Relaxed surfaces of CuTlO2 (R-3m)

Miller indices refer to the conventional cell with roughly a = 3.5 Å, c = 17.6 Å. A slab's termination, or an adsorbate's site, needn't be the most stable one. Unless it was free, the lattice is the bulk crystal's, which may come from another functional.

A (01-12) slab (3 Cu, 6 O and 3 Tl atoms), relaxed in RPBE:
12
Lattice="3.6105 0 0 0 6.2945 0 0 0 21.5133" pbc="T T F"
O 0 2.511 7.197
Tl 1.805 1.239 7.836
Cu 0 4.225 7.811
O 0 5.985 8.316
O 1.805 1.451 10.197
Tl 0 0.041 10.757
Cu 1.805 3.188 10.757
O 1.805 4.925 11.317
O 0 0.391 13.198
Cu 0 2.152 13.702
Tl 1.805 5.138 13.677
O 0 3.866 14.316

A (01-12) slab with H added as an adsorbate (6 Cu, 1 H, 12 O and 6 Tl atoms), relaxed in RPBE with the first 14 atoms held:
25
Lattice="-7.2209 0 0 -3.6105 -6.2945 0 0 0 21.5133" pbc="T T F"
O -7.221 -3.784 5.947
O -3.61 -3.784 5.947
Tl -9.026 -5.056 6.586
Tl -5.416 -5.056 6.586
Cu -7.221 -2.07 6.561
Cu -3.61 -2.07 6.561
O -7.221 -0.309 7.066
O -3.61 -0.309 7.066
O -9.026 -4.844 8.947
O -5.416 -4.844 8.947
Tl -7.221 -6.254 9.507
Tl -3.61 -6.254 9.507
Cu -5.416 -3.106 9.507
Cu -1.805 -3.106 9.507
O -5.404 -1.386 10.118
O -1.817 -1.386 10.118
O -3.61 -5.879 11.938
O -7.221 -5.985 12.11
Tl -5.484 -1.1 12.458
Tl -1.737 -1.1 12.458
Cu -7.221 -4.212 12.597
Cu -3.61 -4.256 12.712
O -7.221 -2.465 13.134
O -3.61 -2.558 13.472
H -3.61 -2.61 14.445

A (01-12) slab with H added as an adsorbate (6 Cu, 1 H, 12 O and 6 Tl atoms), relaxed in RPBE with the first 14 atoms held:
25
Lattice="-7.2209 0 0 -3.6105 -6.2945 0 0 0 21.5133" pbc="T T F"
O -7.221 -3.784 5.947
O -3.61 -3.784 5.947
Tl -9.026 -5.056 6.586
Tl -5.416 -5.056 6.586
Cu -7.221 -2.07 6.561
Cu -3.61 -2.07 6.561
O -7.221 -0.309 7.066
O -3.61 -0.309 7.066
O -9.026 -4.844 8.947
O -5.416 -4.844 8.947
Tl -7.221 -6.254 9.507
Tl -3.61 -6.254 9.507
Cu -5.416 -3.106 9.507
Cu -1.805 -3.106 9.507
O -5.426 -1.382 10.142
O -1.789 -1.388 10.142
H -5.026 -5.172 11.621
O -7.212 -5.885 11.963
O -4.154 -5.483 11.954
Cu -7.201 -4.136 12.503
Tl -1.8 -1.304 12.503
Tl -5.251 -1.235 12.556
Cu -3.675 -3.925 12.858
O -7.158 -2.404 13.096
O -3.46 -2.308 13.613

A (01-12) slab (6 Cu, 12 O and 6 Tl atoms), relaxed in RPBE with the first 14 atoms held:
24
Lattice="-7.2209 0 0 -3.6105 -6.2945 0 0 0 21.5133" pbc="T T F"
O -7.221 -3.784 5.947
O -3.61 -3.784 5.947
Tl -9.026 -5.056 6.586
Tl -5.416 -5.056 6.586
Cu -7.221 -2.07 6.561
Cu -3.61 -2.07 6.561
O -7.221 -0.309 7.066
O -3.61 -0.309 7.066
O -9.026 -4.844 8.947
O -5.416 -4.844 8.947
Tl -7.221 -6.254 9.507
Tl -3.61 -6.254 9.507
Cu -5.416 -3.106 9.507
Cu -1.805 -3.106 9.507
O -5.415 -1.37 10.069
O -1.806 -1.37 10.069
O -7.221 -5.904 11.95
O -3.61 -5.904 11.955
Tl -5.415 -1.158 12.433
Tl -1.805 -1.158 12.433
Cu -7.221 -4.148 12.463
Cu -3.61 -4.145 12.464
O -7.221 -2.43 13.066
O -3.61 -2.429 13.07

A (01-12) slab with OH added as an adsorbate (6 Cu, 1 H, 13 O and 6 Tl atoms), relaxed in RPBE with the first 14 atoms held:
26
Lattice="-7.2209 0 0 -3.6105 -6.2945 0 0 0 21.5133" pbc="T T F"
O -7.221 -3.784 5.947
O -3.61 -3.784 5.947
Tl -9.026 -5.056 6.586
Tl -5.416 -5.056 6.586
Cu -7.221 -2.07 6.561
Cu -3.61 -2.07 6.561
O -7.221 -0.309 7.066
O -3.61 -0.309 7.066
O -9.026 -4.844 8.947
O -5.416 -4.844 8.947
Tl -7.221 -6.254 9.507
Tl -3.61 -6.254 9.507
Cu -5.416 -3.106 9.507
Cu -1.805 -3.106 9.507
O -5.415 -1.378 10.062
O -1.805 -1.367 10.087
O -7.326 -5.915 11.931
O -3.504 -5.915 11.931
Tl -5.415 -1.216 12.412
Tl -1.804 -1.017 12.471
Cu -7.159 -4.195 12.635
Cu -3.67 -4.195 12.635
O -7.277 -2.394 13.059
O -3.553 -2.394 13.059
O -5.415 -4.613 13.534
H -5.415 -4.233 14.434

A (01-12) slab with OH added as an adsorbate (6 Cu, 1 H, 13 O and 6 Tl atoms), relaxed in RPBE with the first 14 atoms held:
26
Lattice="-7.2209 0 0 -3.6105 -6.2945 0 0 0 21.5133" pbc="T T F"
O -7.221 -3.784 5.947
O -3.61 -3.784 5.947
Tl -9.026 -5.056 6.586
Tl -5.416 -5.056 6.586
Cu -7.221 -2.07 6.561
Cu -3.61 -2.07 6.561
O -7.221 -0.309 7.066
O -3.61 -0.309 7.066
O -9.026 -4.844 8.947
O -5.416 -4.844 8.947
Tl -7.221 -6.254 9.507
Tl -3.61 -6.254 9.507
Cu -5.416 -3.106 9.507
Cu -1.805 -3.106 9.507
O -1.807 -1.37 10.023
O -5.427 -1.375 10.097
O -7.108 -5.866 11.853
O -3.665 -5.92 11.9
Cu -3.696 -4.147 12.373
Tl -1.867 -1.174 12.363
Tl -5.452 -1.055 12.546
Cu -7.583 -4.334 12.949
O -7.348 -2.492 12.968
O -3.7 -2.443 12.998
O -8.468 -5.603 14.134
H -9.266 -5.18 14.501
